Relaxed structures from a DFT study of P in place of N at the 180° domain wall on (10-10) in wurtzite AlN

They can include metastable forms and reference structures, such as a clean host or a free molecule. Learned potentials proposed many of the starting structures, and made any amorphous part.

The defect with the wall at one place (Al108N107P), relaxed in r2SCAN+rVV10:
216
Lattice="9.9454 0 0 0 9.3111 0 -0.0006 1.5534 24.2525" pbc="T T T"
N 2.716 2.243 0.945
N 7.686 2.243 0.947
N 2.715 8.449 0.946
N 7.686 8.449 0.947
Al 4.635 2.242 0.951
Al 9.605 2.243 0.955
N 2.716 5.346 0.95
Al 4.636 5.346 0.955
N 7.684 5.346 0.952
Al 9.603 5.346 0.963
Al 4.635 8.45 0.951
Al 9.605 8.449 0.956
N 0.245 0.691 1.815
Al 2.132 0.691 1.803
N 5.218 0.691 1.815
Al 7.104 0.691 1.805
N 0.246 3.793 1.819
Al 2.132 3.793 1.805
N 5.218 3.793 1.816
Al 7.103 3.793 1.807
N 0.246 6.899 1.819
Al 2.132 6.898 1.806
N 5.218 6.899 1.817
Al 7.103 6.899 1.808
N 2.725 0.692 3.599
Al 4.62 0.691 3.607
N 7.697 0.691 3.601
Al 9.592 0.692 3.607
N 2.725 3.793 3.601
Al 4.62 3.793 3.609
N 7.697 3.793 3.603
Al 9.592 3.793 3.609
N 2.725 6.898 3.602
Al 4.62 6.899 3.609
N 7.697 6.898 3.604
Al 9.592 6.899 3.61
N 0.238 2.242 4.492
Al 2.134 2.242 4.486
N 5.211 2.242 4.494
Al 7.106 2.242 4.488
N 0.238 5.345 4.489
Al 2.133 5.345 4.483
N 5.211 5.346 4.492
Al 7.106 5.345 4.487
N 0.238 8.452 4.489
Al 2.133 8.452 4.483
N 5.211 8.451 4.492
Al 7.106 8.451 4.486
N 2.733 2.243 6.278
Al 4.619 2.243 6.291
N 7.704 2.243 6.281
Al 9.59 2.243 6.287
N 2.734 5.344 6.275
Al 4.619 5.345 6.288
N 7.704 5.345 6.28
Al 9.59 5.344 6.283
N 2.734 8.453 6.274
Al 4.619 8.452 6.288
N 7.704 8.452 6.28
Al 9.59 8.453 6.283
N 0.23 0.692 7.144
Al 2.148 0.691 7.141
Al 7.12 0.692 7.146
N 0.23 3.794 7.143
Al 2.148 3.794 7.141
Al 7.12 3.794 7.146
N 0.234 6.898 7.125
Al 2.152 6.898 7.13
N 5.199 6.898 7.144
Al 7.118 6.898 7.14
N 5.201 0.691 7.15
N 5.201 3.794 7.15
Al 0.324 0.694 9.018
N 2.245 0.691 9.018
Al 5.299 0.692 9.027
N 7.216 0.694 9.023
Al 0.324 3.793 9.018
N 2.245 3.795 9.018
Al 5.299 3.795 9.026
N 7.216 3.793 9.023
Al 0.325 6.899 8.991
N 2.245 6.899 9.005
Al 5.299 6.899 9.019
N 7.213 6.899 9.015
Al 2.824 2.243 9.879
N 4.714 2.243 9.892
Al 7.803 2.243 9.887
N 9.688 2.243 9.888
N 4.715 5.35 9.887
Al 7.795 5.349 9.876
Al 2.83 5.351 9.868
N 9.682 5.357 9.855
Al 2.83 8.446 9.868
N 4.715 8.448 9.887
Al 7.796 8.449 9.876
N 9.682 8.441 9.855
Al 0.34 5.372 11.629
Al 0.34 8.425 11.629
Al 0.331 2.244 11.688
N 2.227 2.243 11.679
Al 5.324 2.243 11.682
N 7.219 2.243 11.69
N 2.234 5.357 11.663
Al 5.318 5.353 11.68
N 7.208 5.352 11.674
N 2.234 8.441 11.663
Al 5.318 8.445 11.68
N 7.207 8.446 11.674
Al 2.838 3.802 12.54
N 4.717 3.798 12.55
N 9.692 3.842 12.513
Al 2.838 9.996 12.539
N 4.717 10.001 12.55
N 9.692 9.956 12.513
Al 7.785 3.804 12.587
Al 2.824 6.899 12.573
N 4.722 6.899 12.583
Al 7.793 6.899 12.575
N 9.698 6.899 12.562
Al 7.784 9.994 12.587
Al 0.438 4.005 14.243
Al 0.438 9.793 14.242
N 2.31 3.842 14.344
N 2.309 9.956 14.343
N 7.105 9.961 14.35
Al 5.228 3.825 14.36
N 7.105 3.837 14.35
Al 0.332 6.899 14.364
N 2.23 6.899 14.367
Al 5.32 6.899 14.378
N 7.21 6.899 14.37
Al 5.228 9.974 14.36
Al 2.761 2.244 15.281
N 4.704 2.244 15.282
Al 7.443 2.243 15.28
P 9.661 2.243 15.294
Al 7.786 5.34 15.266
Al 2.841 5.374 15.289
N 4.718 5.37 15.295
N 9.689 5.396 15.269
Al 2.84 8.425 15.289
N 4.718 8.428 15.295
N 9.689 8.402 15.269
Al 7.786 8.459 15.266
N 2.311 2.244 17.14
Al 5.229 2.244 17.116
N 7.107 2.244 17.128
Al 0.327 5.34 17.075
N 2.228 5.348 17.074
N 7.221 5.343 17.071
Al 5.322 5.354 17.08
Al 5.322 8.445 17.08
Al 0.327 8.459 17.075
N 2.228 8.451 17.074
N 7.222 8.456 17.071
Al 0.44 2.244 17.352
Al 2.841 3.825 18.003
N 4.718 3.824 17.996
Al 7.789 3.786 17.981
Al 2.82 6.899 17.976
N 4.723 6.9 17.978
Al 7.807 6.899 17.97
N 9.7 6.9 17.978
Al 2.841 9.973 18.003
N 4.718 9.975 17.996
Al 7.789 10.013 17.981
N 9.694 3.827 18.061
N 9.694 9.972 18.061
Al 0.335 3.821 19.834
N 2.235 3.803 19.791
Al 5.316 3.801 19.782
N 7.21 3.798 19.781
Al 0.336 6.9 19.776
N 2.237 6.9 19.771
Al 5.312 6.899 19.771
N 7.21 6.899 19.765
Al 0.335 9.977 19.834
N 2.235 9.996 19.79
Al 5.316 9.998 19.782
N 7.21 10 19.781
Al 2.83 2.244 20.668
N 4.724 2.244 20.667
Al 7.8 2.244 20.667
N 9.698 2.244 20.689
Al 2.832 5.354 20.672
N 4.725 5.352 20.674
Al 7.799 5.353 20.666
N 9.692 5.367 20.699
Al 2.832 8.445 20.672
N 4.725 8.447 20.674
Al 7.799 8.447 20.666
N 9.692 8.432 20.699
Al 0.344 2.244 22.482
N 2.231 2.244 22.461
Al 5.315 2.244 22.466
N 7.202 2.244 22.46
Al 5.316 5.35 22.47
N 7.202 5.35 22.46
Al 0.343 5.355 22.485
N 2.23 5.351 22.463
Al 0.343 8.443 22.486
N 2.231 8.448 22.463
Al 5.316 8.449 22.47
N 7.202 8.449 22.46
Al 2.815 3.796 23.323
N 4.733 3.796 23.326
Al 7.786 3.797 23.323
N 9.706 3.798 23.334
Al 2.817 6.899 23.329
N 4.734 6.899 23.332
Al 7.786 6.899 23.328
N 9.705 6.899 23.347
Al 2.815 10.002 23.323
N 4.733 10.003 23.327
Al 7.786 10.002 23.323
N 9.706 10.001 23.335

The defect with the wall at one place (Al108N107P), relaxed in r2SCAN+rVV10:
216
Lattice="9.9454 0 0 0 9.3111 0 -0.0006 1.5534 24.2525" pbc="T T T"
N 2.727 2.242 0.923
Al 4.641 2.242 0.928
N 7.694 2.242 0.913
Al 9.614 2.242 0.9
N 2.723 5.348 0.932
Al 4.641 5.346 0.935
N 7.695 5.345 0.926
Al 9.615 5.348 0.927
N 2.723 8.447 0.931
Al 4.641 8.449 0.935
N 7.695 8.449 0.926
Al 9.615 8.447 0.926
N 0.257 0.7 1.763
Al 2.144 0.692 1.785
N 5.224 0.693 1.796
Al 7.109 0.694 1.777
N 0.257 3.784 1.763
Al 2.144 3.792 1.785
N 5.224 3.791 1.796
Al 7.109 3.789 1.777
N 0.251 6.897 1.796
Al 2.137 6.897 1.796
N 5.226 6.897 1.8
Al 7.115 6.897 1.788
Al 9.6 0.715 3.538
Al 9.6 3.768 3.538
N 2.732 0.695 3.582
Al 4.622 0.696 3.588
N 7.706 0.7 3.571
N 2.732 3.789 3.582
Al 4.622 3.788 3.588
N 7.706 3.784 3.571
N 2.72 6.897 3.598
Al 4.616 6.897 3.59
N 7.712 6.898 3.587
Al 9.608 6.897 3.596
N 0.247 5.299 4.422
Al 7.101 5.339 4.448
N 0.248 8.496 4.422
Al 7.101 8.456 4.448
N 0.242 2.242 4.47
Al 2.147 2.242 4.483
N 5.218 2.242 4.492
Al 7.115 2.242 4.481
Al 2.155 5.337 4.495
N 5.223 5.343 4.458
Al 2.155 8.458 4.495
N 5.223 8.452 4.458
Al 9.501 5.136 6.151
Al 9.501 8.659 6.151
N 2.729 2.242 6.278
Al 4.619 2.242 6.286
N 7.709 2.242 6.276
Al 9.607 2.242 6.273
N 2.834 5.304 6.259
Al 4.711 5.316 6.268
N 7.63 5.299 6.252
N 2.834 8.491 6.259
Al 4.711 8.479 6.268
N 7.63 8.496 6.252
N 0.25 0.74 7.178
Al 2.154 0.683 7.175
N 5.222 0.714 7.204
Al 7.099 0.717 7.198
N 0.25 3.745 7.178
Al 2.154 3.801 7.175
N 5.222 3.771 7.204
Al 7.099 3.768 7.198
P 0.279 6.898 7.202
Al 2.497 6.898 7.188
N 5.234 6.898 7.191
Al 7.178 6.898 7.189
N 2.718 0.686 8.98
Al 4.618 0.696 8.989
N 7.711 0.691 8.983
Al 9.612 0.683 8.984
N 2.718 3.798 8.98
Al 4.618 3.788 8.989
N 7.711 3.794 8.983
Al 9.612 3.801 8.984
N 2.833 6.898 9.038
Al 4.711 6.898 9.025
N 7.629 6.898 9.049
Al 9.5 6.898 9.261
N 0.239 2.242 9.887
Al 2.132 2.242 9.879
N 5.216 2.242 9.887
Al 7.12 2.242 9.885
N 5.221 5.318 9.905
Al 7.099 5.316 9.912
Al 2.151 5.356 9.889
Al 2.151 8.44 9.889
N 5.221 8.478 9.905
Al 7.099 8.48 9.912
N 0.246 5.315 9.97
N 0.246 8.481 9.97
N 2.729 2.243 11.673
Al 4.628 2.243 11.68
N 7.702 2.243 11.68
Al 9.604 2.243 11.684
N 2.729 5.343 11.69
Al 4.624 5.341 11.691
N 7.705 5.339 11.699
Al 9.604 5.321 11.742
N 2.729 8.453 11.69
Al 4.624 8.455 11.691
N 7.705 8.457 11.699
Al 9.604 8.475 11.742
N 0.247 3.775 12.607
Al 2.14 3.789 12.575
N 5.214 3.79 12.582
Al 7.107 3.788 12.581
N 0.241 6.898 12.598
Al 2.139 6.898 12.576
N 5.216 6.898 12.575
Al 7.109 6.898 12.576
N 0.247 10.021 12.607
Al 2.14 10.007 12.575
N 5.214 10.006 12.582
Al 7.107 10.008 12.581
N 2.737 3.792 14.369
Al 4.623 3.792 14.378
N 7.709 3.791 14.371
Al 9.596 3.787 14.394
N 2.737 6.898 14.368
Al 4.624 6.898 14.375
N 7.708 6.898 14.369
Al 9.595 6.898 14.391
N 2.738 10.004 14.368
Al 4.623 10.004 14.378
N 7.709 10.005 14.371
Al 9.596 10.01 14.394
Al 2.153 2.243 15.237
N 5.206 2.243 15.241
Al 7.123 2.243 15.237
N 0.233 5.344 15.243
Al 2.153 5.345 15.232
N 5.206 5.346 15.236
Al 7.124 5.346 15.232
N 0.233 8.452 15.242
Al 2.153 8.451 15.231
N 5.206 8.45 15.235
Al 7.124 8.451 15.231
N 0.234 2.243 15.255
Al 0.336 2.243 17.124
N 2.255 2.243 17.113
Al 5.304 2.243 17.116
N 7.223 2.243 17.111
Al 0.335 5.346 17.117
N 2.253 5.346 17.108
Al 5.305 5.347 17.112
N 7.224 5.346 17.107
Al 0.335 8.451 17.116
N 2.253 8.451 17.108
Al 5.305 8.45 17.112
N 7.224 8.45 17.106
Al 2.836 3.795 17.969
N 4.722 3.796 17.978
Al 7.807 3.795 17.967
N 9.694 3.796 17.98
Al 2.836 6.899 17.966
N 4.722 6.899 17.976
Al 7.807 6.899 17.964
N 9.694 6.899 17.976
Al 2.837 10.001 17.968
N 4.722 10.001 17.977
Al 7.807 10.001 17.966
N 9.694 10.001 17.98
Al 0.347 3.796 19.771
N 2.242 3.795 19.765
Al 5.32 3.795 19.77
N 7.215 3.795 19.763
Al 0.347 6.899 19.768
N 2.243 6.899 19.762
Al 5.32 6.899 19.768
N 7.215 6.899 19.76
Al 0.347 10 19.77
N 2.243 10.001 19.764
Al 5.32 10.001 19.77
N 7.215 10.001 19.762
Al 2.833 2.242 20.648
Al 7.806 2.242 20.644
Al 2.833 5.348 20.648
Al 7.806 5.348 20.644
Al 2.834 8.45 20.649
Al 7.806 8.45 20.646
N 4.728 2.242 20.653
N 9.701 2.241 20.65
N 4.728 5.348 20.653
N 9.701 5.349 20.65
N 4.729 8.45 20.655
N 9.701 8.45 20.653
Al 0.349 2.24 22.444
N 2.235 2.242 22.441
Al 5.32 2.241 22.449
N 7.205 2.24 22.436
Al 0.349 5.35 22.444
N 2.235 5.348 22.441
Al 5.32 5.349 22.449
N 7.205 5.35 22.436
Al 0.349 8.45 22.448
N 2.235 8.45 22.442
N 7.206 8.45 22.439
Al 5.32 8.45 22.452
Al 2.821 3.795 23.301
N 4.74 3.795 23.305
Al 7.787 3.795 23.291
N 9.705 3.795 23.287
Al 2.819 6.899 23.307
N 4.738 6.899 23.311
Al 7.791 6.899 23.302
N 9.71 6.9 23.305
Al 2.819 10.001 23.307
N 4.738 10.002 23.311
Al 7.791 10.002 23.301
N 9.71 10.001 23.304

The defect with the wall at one place (Al108N107P), relaxed in r2SCAN+rVV10:
216
Lattice="9.9454 0 0 0 9.3111 0 -0.0006 1.5534 24.2525" pbc="T T T"
N 2.717 2.242 0.939
Al 4.636 2.242 0.945
N 7.688 2.242 0.94
Al 9.606 2.241 0.945
N 2.716 5.347 0.94
Al 4.636 5.347 0.945
N 7.688 5.347 0.941
Al 9.607 5.347 0.946
N 2.717 8.451 0.938
Al 4.635 8.451 0.943
N 7.688 8.451 0.938
Al 9.607 8.451 0.943
N 0.247 0.69 1.806
Al 2.133 0.691 1.797
N 5.219 0.691 1.809
Al 7.105 0.691 1.798
N 0.247 3.793 1.804
Al 2.134 3.793 1.795
N 5.219 3.794 1.807
Al 7.105 3.794 1.797
N 0.247 6.901 1.804
Al 2.134 6.9 1.795
N 5.219 6.899 1.807
Al 7.105 6.899 1.797
N 2.727 0.691 3.593
Al 4.622 0.691 3.602
N 7.698 0.691 3.595
Al 9.594 0.691 3.597
N 2.727 3.792 3.591
Al 4.622 3.793 3.6
N 7.699 3.793 3.593
Al 9.594 3.792 3.594
N 2.727 6.901 3.591
Al 4.622 6.9 3.6
N 7.699 6.9 3.593
Al 9.594 6.902 3.594
N 0.241 2.241 4.48
Al 2.136 2.241 4.477
N 5.213 2.243 4.487
Al 7.108 2.243 4.481
N 0.241 5.347 4.465
Al 2.136 5.347 4.469
N 5.214 5.347 4.481
Al 7.107 5.347 4.475
N 0.241 8.452 4.481
Al 2.136 8.452 4.478
N 5.213 8.451 4.488
Al 7.108 8.451 4.481
N 2.736 2.238 6.272
Al 4.623 2.241 6.286
N 7.707 2.244 6.274
Al 9.592 2.242 6.275
N 2.741 5.347 6.258
Al 4.625 5.347 6.277
N 7.704 5.347 6.267
Al 9.589 5.347 6.251
N 7.707 8.449 6.274
N 2.736 8.455 6.272
Al 4.623 8.453 6.286
Al 9.592 8.452 6.276
N 0.223 0.691 7.141
Al 2.139 0.691 7.139
N 5.213 0.691 7.146
Al 7.132 0.691 7.145
N 0.238 3.805 7.104
Al 2.157 3.799 7.12
N 5.201 3.797 7.141
Al 7.121 3.797 7.138
N 0.238 6.889 7.104
Al 2.157 6.895 7.121
N 5.201 6.897 7.141
Al 7.121 6.897 7.138
Al 0.309 0.692 9.025
N 2.23 0.692 9.019
Al 5.313 0.692 9.021
N 7.231 0.692 9.026
Al 0.317 3.821 8.965
N 2.24 3.805 8.998
Al 5.302 3.802 9.018
N 7.215 3.801 9.014
Al 0.317 6.873 8.965
N 2.24 6.89 8.999
Al 5.302 6.892 9.018
N 7.215 6.893 9.014
Al 2.84 2.251 9.843
N 9.68 2.291 9.828
Al 2.84 8.444 9.843
N 9.68 8.403 9.828
N 4.709 2.245 9.863
Al 7.786 2.252 9.896
Al 2.825 5.347 9.878
N 4.712 5.347 9.899
Al 7.793 5.347 9.884
N 9.686 5.347 9.877
N 4.709 8.449 9.863
Al 7.786 8.442 9.896
Al 0.44 2.453 11.557
Al 0.44 8.242 11.557
N 2.309 2.291 11.654
Al 5.226 2.273 11.677
N 7.101 2.285 11.663
Al 0.333 5.347 11.681
N 2.228 5.347 11.678
Al 5.32 5.347 11.695
N 7.207 5.347 11.684
N 2.309 8.404 11.654
Al 5.226 8.421 11.677
N 7.101 8.41 11.663
Al 2.837 3.822 12.6
N 4.715 3.819 12.608
Al 7.782 3.788 12.577
N 9.687 3.844 12.581
Al 2.837 6.873 12.6
N 4.715 6.876 12.607
Al 7.782 6.907 12.577
N 9.687 6.851 12.58
Al 2.759 10.003 12.59
N 4.702 10.003 12.594
Al 7.439 10.003 12.591
P 9.658 10.003 12.603
Al 0.326 3.788 14.387
N 2.226 3.796 14.386
Al 5.32 3.802 14.393
N 7.22 3.791 14.383
Al 0.326 6.907 14.387
N 2.226 6.899 14.386
Al 5.32 6.894 14.393
N 7.22 6.904 14.383
Al 5.227 10.003 14.429
N 7.105 10.003 14.441
N 2.309 10.003 14.451
Al 0.438 10.003 14.662
Al 7.786 2.234 15.293
Al 2.838 2.274 15.315
N 4.716 2.272 15.308
Al 2.817 5.348 15.288
N 4.721 5.348 15.29
Al 7.805 5.348 15.282
N 9.698 5.348 15.29
Al 2.838 8.422 15.315
N 4.716 8.423 15.308
Al 7.786 8.461 15.293
N 9.691 2.275 15.372
N 9.691 8.421 15.372
Al 5.315 2.249 17.093
N 7.208 2.247 17.093
Al 0.335 2.269 17.144
N 2.233 2.251 17.102
Al 0.335 5.348 17.086
N 2.235 5.348 17.084
Al 5.311 5.348 17.082
N 7.209 5.348 17.076
Al 0.335 8.426 17.144
N 2.233 8.444 17.102
Al 5.315 8.446 17.093
N 7.208 8.449 17.093
Al 2.828 3.803 17.989
N 4.723 3.8 17.985
Al 7.795 3.801 17.982
N 9.69 3.815 18.01
Al 2.828 6.893 17.989
N 4.723 6.895 17.985
Al 7.795 6.895 17.982
N 9.69 6.88 18.01
Al 2.826 10.003 17.985
N 4.722 10.003 17.978
Al 7.796 10.003 17.983
N 9.696 10.003 18
Al 0.337 3.804 19.791
N 2.236 3.799 19.779
Al 5.311 3.798 19.776
N 7.207 3.798 19.774
Al 0.337 6.892 19.792
N 2.236 6.897 19.779
Al 5.31 6.898 19.776
N 7.207 6.897 19.774
Al 0.338 10.003 19.788
N 2.237 10.003 19.776
Al 5.31 10.003 19.772
N 7.207 10.003 19.774
Al 2.829 2.245 20.661
N 4.723 2.244 20.664
Al 7.8 2.245 20.66
N 9.695 2.246 20.671
Al 2.83 5.348 20.667
N 4.723 5.348 20.669
Al 7.8 5.348 20.665
N 9.693 5.348 20.684
N 9.695 8.45 20.672
Al 2.829 8.451 20.662
N 4.723 8.451 20.664
Al 7.8 8.45 20.66
Al 0.342 2.245 22.465
N 2.229 2.244 22.452
Al 5.315 2.244 22.46
N 7.201 2.245 22.451
Al 0.343 5.348 22.473
N 2.229 5.348 22.457
Al 5.315 5.348 22.464
N 7.2 5.348 22.455
Al 0.342 8.451 22.466
N 2.229 8.451 22.453
Al 5.315 8.452 22.461
N 7.201 8.451 22.452
Al 2.815 3.795 23.317
N 4.733 3.795 23.321
Al 7.785 3.796 23.317
N 9.704 3.795 23.325
Al 2.814 6.901 23.318
N 4.733 6.901 23.322
Al 7.786 6.9 23.318
N 9.705 6.901 23.325
Al 2.814 10.004 23.315
N 4.733 10.004 23.32
Al 7.785 10.004 23.315
N 9.704 10.004 23.321

The defect with the wall at one place (Al108N107P), relaxed in r2SCAN+rVV10:
216
Lattice="9.9454 0 0 0 9.3111 0 -0.0006 1.5534 24.2525" pbc="T T T"
N 2.717 2.242 0.937
Al 4.636 2.242 0.943
N 7.688 2.242 0.942
Al 9.607 2.241 0.945
N 2.716 5.347 0.938
Al 4.636 5.347 0.943
N 7.688 5.347 0.942
Al 9.607 5.347 0.946
N 2.717 8.451 0.936
Al 4.636 8.451 0.941
N 7.688 8.451 0.94
Al 9.607 8.451 0.943
N 0.247 0.691 1.807
Al 2.134 0.691 1.796
N 5.22 0.691 1.807
Al 7.106 0.691 1.8
N 0.247 3.793 1.804
Al 2.134 3.794 1.793
N 5.22 3.794 1.804
Al 7.106 3.794 1.8
N 0.247 6.9 1.804
Al 2.134 6.9 1.793
N 5.22 6.899 1.804
Al 7.106 6.9 1.799
N 2.729 0.691 3.59
Al 4.622 0.691 3.598
N 7.7 0.691 3.597
Al 9.594 0.691 3.598
N 2.728 3.793 3.587
Al 4.622 3.794 3.595
N 7.7 3.793 3.596
Al 9.594 3.792 3.594
N 2.728 6.9 3.586
Al 4.622 6.9 3.595
N 7.7 6.9 3.596
Al 9.594 6.902 3.594
N 0.242 2.242 4.482
Al 2.14 2.244 4.477
N 5.215 2.244 4.483
Al 7.113 2.242 4.488
N 0.242 5.347 4.467
Al 2.14 5.347 4.469
N 5.216 5.347 4.477
Al 7.112 5.347 4.482
Al 2.14 8.45 4.477
N 5.215 8.45 4.483
N 0.242 8.451 4.482
Al 7.113 8.451 4.489
N 2.73 2.244 6.268
Al 4.63 2.244 6.273
N 7.703 2.243 6.282
Al 9.599 2.242 6.274
N 2.733 5.347 6.254
Al 4.629 5.347 6.265
N 7.7 5.347 6.276
Al 9.596 5.347 6.251
N 2.73 8.45 6.268
Al 4.63 8.45 6.274
N 7.703 8.451 6.282
Al 9.6 8.452 6.274
Al 2.127 0.691 7.144
N 0.242 3.806 7.14
Al 2.137 3.803 7.144
N 0.242 6.888 7.14
Al 2.137 6.891 7.144
N 0.234 0.691 7.17
N 5.229 0.691 7.157
Al 7.125 0.691 7.18
N 5.22 3.799 7.159
Al 7.112 3.795 7.166
N 5.22 6.895 7.159
Al 7.111 6.899 7.166
N 2.748 0.692 8.92
Al 4.623 0.691 8.938
N 2.749 3.82 8.926
Al 4.627 3.812 8.95
Al 9.595 3.808 8.927
N 2.749 6.875 8.926
Al 4.627 6.882 8.95
Al 9.595 6.886 8.927
N 7.71 0.691 8.994
Al 9.613 0.691 8.99
N 7.704 3.789 8.966
N 7.704 6.905 8.966
N 5.159 2.246 9.81
Al 7.083 2.247 9.847
N 0.3 2.287 9.752
Al 2.218 2.252 9.771
N 0.229 5.347 9.821
Al 2.152 5.347 9.816
N 5.21 5.347 9.84
Al 7.129 5.347 9.841
N 0.3 8.408 9.752
Al 2.218 8.442 9.771
N 5.159 8.448 9.81
Al 7.083 8.447 9.847
Al 0.44 2.46 11.591
Al 0.44 8.234 11.591
N 2.339 2.289 11.659
Al 5.185 2.273 11.697
N 7.082 2.287 11.717
Al 0.314 5.347 11.705
N 2.232 5.347 11.7
Al 5.309 5.347 11.724
N 7.218 5.347 11.718
N 2.339 8.406 11.659
Al 5.185 8.422 11.697
N 7.082 8.408 11.717
Al 2.839 3.825 12.594
N 4.703 3.824 12.615
Al 7.781 3.785 12.58
N 9.677 3.843 12.588
Al 2.839 6.869 12.594
N 4.703 6.87 12.615
Al 7.781 6.91 12.58
N 9.677 6.851 12.587
Al 2.764 10.003 12.585
N 4.686 10.003 12.603
Al 7.427 10.003 12.603
P 9.636 10.003 12.586
Al 0.322 3.789 14.396
N 2.22 3.795 14.384
Al 5.318 3.801 14.399
N 7.216 3.792 14.391
Al 0.322 6.906 14.396
N 2.22 6.9 14.384
Al 5.318 6.893 14.399
N 7.216 6.903 14.391
N 2.298 10.003 14.445
Al 5.222 10.003 14.435
N 7.098 10.003 14.453
Al 0.428 10.003 14.65
Al 7.779 2.235 15.298
Al 2.83 2.272 15.312
N 4.708 2.272 15.309
Al 2.812 5.348 15.286
N 4.716 5.347 15.293
Al 7.798 5.348 15.287
N 9.693 5.348 15.293
Al 2.83 8.423 15.312
N 4.708 8.423 15.309
Al 7.779 8.46 15.298
N 9.686 2.272 15.369
N 9.686 8.423 15.369
Al 5.31 2.249 17.095
N 7.203 2.247 17.098
Al 0.33 2.267 17.142
N 2.228 2.25 17.101
Al 0.331 5.348 17.089
N 2.231 5.348 17.083
Al 5.306 5.348 17.084
N 7.204 5.348 17.081
Al 0.33 8.428 17.142
N 2.228 8.445 17.101
Al 5.31 8.446 17.095
N 7.203 8.448 17.098
Al 2.824 3.802 17.988
N 4.718 3.8 17.986
Al 7.791 3.801 17.985
N 9.687 3.814 18.009
Al 2.823 6.893 17.988
N 4.719 6.895 17.986
Al 7.791 6.895 17.985
N 9.687 6.881 18.009
Al 2.821 10.003 17.984
N 4.717 10.003 17.979
Al 7.792 10.003 17.986
N 9.692 10.003 18.001
Al 0.334 3.803 19.791
N 2.233 3.799 19.778
Al 5.308 3.798 19.776
N 7.204 3.798 19.777
Al 0.334 6.892 19.791
N 2.233 6.897 19.778
Al 5.308 6.898 19.776
N 7.204 6.897 19.777
Al 0.335 10.003 19.788
N 2.233 10.003 19.776
Al 5.307 10.003 19.773
N 7.204 10.003 19.777
Al 2.826 2.245 20.661
N 4.72 2.244 20.664
Al 7.798 2.245 20.661
N 9.692 2.246 20.672
Al 2.828 5.348 20.666
N 4.72 5.348 20.669
Al 7.797 5.348 20.666
N 9.691 5.348 20.683
N 9.692 8.45 20.672
Al 2.826 8.451 20.661
N 4.72 8.451 20.664
Al 7.798 8.45 20.662
Al 0.341 2.245 22.465
N 2.228 2.244 22.452
Al 5.314 2.244 22.46
N 7.2 2.245 22.453
Al 0.341 5.348 22.472
N 2.228 5.348 22.456
Al 5.314 5.348 22.463
N 7.199 5.348 22.457
Al 0.341 8.451 22.466
N 2.228 8.452 22.452
Al 5.314 8.452 22.46
N 7.2 8.451 22.453
Al 2.814 3.795 23.316
N 4.732 3.795 23.32
Al 7.784 3.796 23.318
N 9.704 3.795 23.325
Al 2.814 6.901 23.316
N 4.732 6.901 23.32
Al 7.785 6.9 23.319
N 9.704 6.901 23.326
Al 2.813 10.004 23.314
N 4.732 10.004 23.318
Al 7.784 10.004 23.316
N 9.704 10.004 23.322
